Relaxed structures: P42/mnm TaO2(100) on R-3m MgCN2(01-12)

7 cells of TaO2(100) on 6 of MgCN2(01-12), with [013] along [2-1-10]; the film is strained by +4.2% and −4.3% in the plane and −0.5% along its normal. The learned potential PET-MAD placed the film on the substrate, for up to three pairs of terminations. DFT then relaxed up to 6 Å on each side of the interface, with the rest of the substrate held and the rest of the film rigid, and the same atoms of each slab alone.

The interface (42 C, 42 Mg, 84 N, 70 O and 35 Ta atoms), relaxed in r2SCAN+rVV10:
273
Lattice="-9.7286 0 0 -3.2429 -10.1284 0 0 0 43.2" pbc="T T F"
N -11.352 -7.65 6.573
N -8.109 -7.65 6.573
N -4.866 -7.65 6.573
N -8.109 -2.586 6.573
N -4.866 -2.586 6.573
N -1.623 -2.586 6.573
C -11.35 -8.814 6.899
C -8.107 -8.814 6.899
C -4.864 -8.814 6.899
C -8.107 -3.75 6.899
C -4.864 -3.75 6.899
C -1.621 -3.75 6.899
Mg -9.73 -6.347 7.013
Mg -6.487 -6.347 7.013
Mg -3.244 -6.347 7.013
Mg -9.73 -1.283 7.013
Mg -6.487 -1.283 7.013
Mg -3.244 -1.283 7.013
N -11.351 -9.995 7.266
N -8.108 -9.995 7.266
N -4.865 -9.995 7.266
N -8.108 -4.931 7.266
N -4.865 -4.931 7.266
N -1.622 -4.931 7.266
N -9.73 -6.572 9.145
N -6.487 -6.572 9.145
N -3.244 -6.572 9.145
N -9.73 -1.508 9.145
N -6.487 -1.508 9.145
N -3.244 -1.508 9.145
Mg -11.351 -5.183 9.508
Mg -8.108 -5.183 9.508
Mg -4.866 -5.183 9.508
Mg -8.108 -0.119 9.508
Mg -4.866 -0.119 9.508
Mg -1.623 -0.119 9.508
C -9.73 -7.718 9.558
C -6.487 -7.718 9.558
C -3.244 -7.718 9.558
C -9.73 -2.654 9.558
C -6.487 -2.654 9.558
C -3.244 -2.654 9.558
N -9.729 -8.866 9.971
N -6.486 -8.866 9.971
N -3.244 -8.866 9.971
N -9.729 -3.801 9.971
N -6.486 -3.801 9.971
N -3.244 -3.801 9.971
N -11.35 -5.547 11.69
N -8.107 -5.547 11.69
N -4.864 -5.547 11.69
N -8.107 -0.482 11.69
N -4.864 -0.482 11.69
N -1.621 -0.482 11.69
Mg -9.729 -9.217 12.143
Mg -6.486 -9.217 12.143
Mg -3.243 -9.217 12.143
C -11.35 -6.685 12.143
C -8.107 -6.685 12.143
C -4.864 -6.685 12.143
Mg -9.729 -4.153 12.143
Mg -6.486 -4.153 12.143
Mg -3.243 -4.153 12.143
C -8.107 -1.621 12.143
C -4.864 -1.621 12.143
C -1.621 -1.621 12.143
N -11.35 -7.824 12.596
N -8.107 -7.824 12.596
N -4.864 -7.824 12.596
N -8.107 -2.76 12.596
N -4.864 -2.76 12.596
N -1.621 -2.76 12.596
N -9.729 -9.572 14.299
N -6.486 -9.572 14.299
N -3.243 -9.572 14.299
N -9.729 -4.508 14.299
N -6.486 -4.508 14.299
N -3.243 -4.508 14.299
Mg -11.35 -8.179 14.752
Mg -8.107 -8.179 14.752
Mg -4.864 -8.179 14.752
C -9.729 -5.647 14.752
C -6.486 -5.647 14.752
C -3.243 -5.647 14.752
Mg -8.107 -3.115 14.752
Mg -4.864 -3.115 14.752
Mg -1.621 -3.115 14.752
C -9.729 -0.583 14.752
C -6.486 -0.583 14.752
C -3.243 -0.583 14.752
N -9.729 -6.786 15.205
N -6.486 -6.786 15.205
N -3.243 -6.786 15.205
N -9.729 -1.721 15.205
N -6.486 -1.721 15.205
N -3.243 -1.721 15.205
N -11.35 -8.534 16.909
N -8.107 -8.534 16.909
N -4.864 -8.534 16.909
N -8.107 -3.47 16.909
N -4.864 -3.47 16.909
N -1.621 -3.47 16.909
C -11.35 -9.673 17.362
C -8.107 -9.673 17.362
C -4.864 -9.673 17.362
Mg -9.729 -7.141 17.362
Mg -6.486 -7.141 17.362
Mg -3.243 -7.141 17.362
C -8.107 -4.609 17.362
C -4.864 -4.609 17.362
C -1.621 -4.609 17.362
Mg -9.729 -2.077 17.362
Mg -6.486 -2.077 17.362
Mg -3.243 -2.077 17.362
N -11.35 -5.747 17.815
N -8.107 -5.747 17.815
N -4.864 -5.747 17.815
N -8.107 -0.683 17.815
N -4.864 -0.683 17.815
N -1.621 -0.683 17.815
N -9.759 -7.514 19.517
N -6.456 -7.521 19.51
N -6.485 -2.492 19.476
N -9.777 -2.41 19.532
N -3.218 -2.42 19.525
N -3.231 -7.469 19.552
C -9.734 -8.666 19.934
Mg -8.094 -1.085 19.93
C -6.474 -8.654 19.994
C -3.251 -8.607 19.997
Mg -8.078 -6.153 19.954
Mg -11.344 -6.075 19.997
Mg -4.875 -6.113 19.989
C -6.471 -3.606 19.979
C -9.743 -3.547 19.979
C -3.231 -3.526 20.041
Mg -4.846 -1.052 19.973
Mg -1.657 -0.992 20.021
N -9.712 -9.82 20.342
N -3.277 -9.752 20.435
N -9.71 -4.686 20.424
N -6.492 -9.776 20.468
N -6.45 -4.724 20.48
N -3.244 -4.638 20.558
N -8.123 -6.611 22.024
N -8.121 -1.512 22.023
N -4.866 -6.479 22.142
N -4.96 -1.635 22.054
N -11.35 -6.305 22.175
N -1.638 -1.233 22.368
C -8.122 -7.745 22.506
C -11.272 -7.508 22.474
Mg -9.575 -5.156 22.504
C -8.07 -2.639 22.514
Mg -6.484 -0.052 22.477
Mg -9.498 -0.039 22.488
N -11.217 -8.687 22.725
Mg -6.529 -5.185 22.655
Mg -3.237 -5.028 22.671
C -4.923 -2.669 22.683
N -8.123 -8.853 23.008
N -8.023 -3.757 22.987
C -4.413 -7.126 23.066
C -1.41 -2.22 23.061
Mg -3.406 -0.181 23.155
N -4.837 -3.698 23.385
N -1.183 -3.205 23.751
N -3.855 -7.636 24.022
O -6.75 -0.771 24.342
O -6.882 -6.296 24.433
O -9.757 -5.66 24.463
O -9.552 -0.241 24.451
O -3.953 -1.487 24.596
O -5.774 -9.233 24.69
O -2.91 -4.949 24.677
Ta -3.867 -8.928 25.548
Ta -10.936 -4.447 25.496
Ta -3.505 -3.179 25.477
Ta -6.171 -7.636 25.711
Ta -8.335 -6.002 25.746
Ta -5.642 -1.559 25.797
Ta -8.03 -0.285 25.762
O -11.805 -8.63 26.563
O -9.064 -4.351 26.593
O -1.745 -2.866 26.622
O -4.484 -7.262 26.73
O -9.49 -10.103 26.797
O -9.293 -7.284 26.822
O -6.581 -2.994 26.774
O -4.684 -10.1 26.945
O -6.764 -5.85 26.917
O -1.844 -5.704 26.914
O -4.262 -4.356 26.895
O -8.877 -1.569 26.87
O -7.083 -8.758 27.029
O -4.088 -1.579 27.034
Ta -11.042 -7.37 28.028
Ta -3.602 -5.969 28.037
Ta -5.921 -4.502 28.08
Ta -8.221 -3.129 28.072
Ta -0.891 -1.623 28.065
Ta -3.125 -0.257 28.094
Ta -8.786 -8.805 28.162
O -3.051 -7.623 29.125
O -9.984 -3.31 29.108
O -10.518 -9.029 29.173
O -5.31 -6.142 29.201
O -7.685 -4.694 29.215
O -7.445 -1.817 29.327
O -2.515 -1.833 29.251
O -4.908 -0.265 29.25
O -5.62 -9.075 29.439
O -7.89 -7.563 29.377
O -10.22 -6.168 29.383
O -2.824 -4.717 29.39
O -5.129 -3.241 29.39
O -9.764 -0.404 29.377
Ta -3.858 -8.859 30.508
Ta -6.174 -7.412 30.508
Ta -8.491 -5.965 30.508
Ta -10.807 -4.518 30.508
Ta -3.395 -3.071 30.508
Ta -5.711 -1.624 30.508
Ta -8.027 -0.177 30.508
O -9.537 -10.112 31.647
O -11.853 -8.665 31.647
O -4.441 -7.218 31.647
O -6.757 -5.772 31.647
O -9.074 -4.325 31.647
O -1.661 -2.878 31.647
O -3.978 -1.431 31.647
O -4.647 -10.072 31.914
O -6.963 -8.625 31.914
O -9.279 -7.178 31.914
O -1.867 -5.732 31.914
O -4.184 -4.285 31.914
O -6.5 -2.838 31.914
O -8.816 -1.391 31.914
Ta -8.732 -8.874 32.94
Ta -11.048 -7.427 32.94
Ta -3.636 -5.98 32.94
Ta -5.952 -4.533 32.94
Ta -8.268 -3.086 32.94
Ta -0.856 -1.639 32.94
Ta -3.172 -0.192 32.94
O -10.456 -9.056 34.129
O -3.044 -7.609 34.129
O -5.36 -6.162 34.129
O -7.677 -4.715 34.129
O -9.993 -3.268 34.129
O -2.581 -1.821 34.129
O -4.897 -0.374 34.129
O -5.684 -9.182 34.484
O -8.001 -7.736 34.484
O -10.317 -6.289 34.484
O -2.905 -4.842 34.484
O -5.221 -3.395 34.484
O -7.537 -1.948 34.484
O -9.854 -0.501 34.484
Ta -3.858 -8.847 35.319
Ta -6.175 -7.4 35.319
Ta -8.491 -5.953 35.319
Ta -10.807 -4.506 35.319
Ta -3.395 -3.06 35.319
Ta -5.712 -1.613 35.319
Ta -8.028 -0.166 35.319
O -12.291 -9.348 36.671
O -4.879 -7.902 36.671
O -7.195 -6.455 36.671
O -9.511 -5.008 36.671
O -2.099 -3.561 36.671
O -4.415 -2.114 36.671
O -6.732 -0.667 36.671

The strained slab of P42/mnm TaO2(100) alone (70 O and 35 Ta atoms), relaxed in r2SCAN+rVV10:
105
Lattice="-9.7286 0 0 -3.2429 -10.1284 0 0 0 25.6" pbc="T T F"
O -12.507 -9.833 6.641
O -7.501 -6.915 6.645
O -9.696 -5.523 6.645
O -7.044 -1.048 6.617
O -2.477 -4.277 6.836
O -4.89 -2.867 6.848
O -5.326 -8.668 6.863
Ta -3.766 -8.919 7.939
Ta -6.239 -7.377 7.938
Ta -5.829 -1.547 7.942
Ta -10.645 -4.602 7.972
Ta -3.446 -3.176 7.987
Ta -8.53 -6.096 8.177
Ta -8.088 -0.289 8.165
O -4.32 -7.075 8.677
O -3.897 -1.329 8.68
O -1.601 -2.805 8.768
O -9.468 -9.983 8.914
O -11.751 -8.569 8.915
O -6.646 -5.633 8.866
O -8.936 -4.232 8.914
O -4.593 -10.1 9.187
O -6.973 -8.609 9.204
O -11.552 -5.762 9.193
O -6.504 -2.825 9.214
O -8.935 -1.579 9.226
O -9.347 -7.355 9.291
O -4.183 -4.31 9.268
Ta -3.13 -0.187 10.324
Ta -8.618 -8.963 10.445
Ta -11.105 -7.392 10.431
Ta -3.592 -6.018 10.361
Ta -5.966 -4.502 10.407
Ta -8.187 -3.117 10.438
Ta -0.961 -1.629 10.389
O -10.439 -9.1 11.426
O -3.108 -7.682 11.443
O -5.383 -6.225 11.396
O -10.033 -3.313 11.395
O -2.648 -1.913 11.408
O -4.901 -0.481 11.43
O -7.695 -4.792 11.465
O -5.602 -9.096 11.713
O -7.922 -7.648 11.711
O -10.229 -6.208 11.709
O -2.836 -4.783 11.702
O -5.14 -3.32 11.728
O -7.463 -1.846 11.703
O -9.785 -0.435 11.691
Ta -3.862 -8.898 12.829
Ta -6.178 -7.451 12.829
Ta -8.495 -6.004 12.829
Ta -10.811 -4.557 12.829
Ta -3.399 -3.11 12.829
Ta -5.715 -1.664 12.829
Ta -8.031 -0.217 12.829
O -11.857 -8.705 13.969
O -4.445 -7.258 13.969
O -6.761 -5.811 13.969
O -9.078 -4.364 13.969
O -1.665 -2.917 13.969
O -3.982 -1.47 13.969
O -6.298 -0.023 13.969
O -4.651 -10.111 14.235
O -6.967 -8.665 14.235
O -9.283 -7.218 14.235
O -1.871 -5.771 14.235
O -4.187 -4.324 14.235
O -6.504 -2.877 14.235
O -8.82 -1.43 14.235
Ta -8.735 -8.913 15.262
Ta -11.052 -7.466 15.262
Ta -3.639 -6.019 15.262
Ta -5.956 -4.572 15.262
Ta -8.272 -3.125 15.262
Ta -0.86 -1.678 15.262
Ta -3.176 -0.231 15.262
O -10.46 -9.095 16.45
O -3.048 -7.648 16.45
O -5.364 -6.201 16.45
O -7.681 -4.754 16.45
O -9.997 -3.307 16.45
O -2.585 -1.86 16.45
O -4.901 -0.413 16.45
O -5.688 -9.222 16.805
O -8.005 -7.775 16.805
O -10.321 -6.328 16.805
O -2.909 -4.881 16.805
O -5.225 -3.434 16.805
O -7.541 -1.987 16.805
O -9.857 -0.54 16.805
Ta -3.862 -8.886 17.64
Ta -6.179 -7.44 17.64
Ta -8.495 -5.993 17.64
Ta -10.811 -4.546 17.64
Ta -3.399 -3.099 17.64
Ta -5.715 -1.652 17.64
Ta -8.032 -0.205 17.64
O -12.295 -9.388 18.993
O -4.883 -7.941 18.993
O -7.199 -6.494 18.993
O -9.515 -5.047 18.993
O -2.103 -3.6 18.993
O -4.419 -2.153 18.993
O -6.736 -0.706 18.993
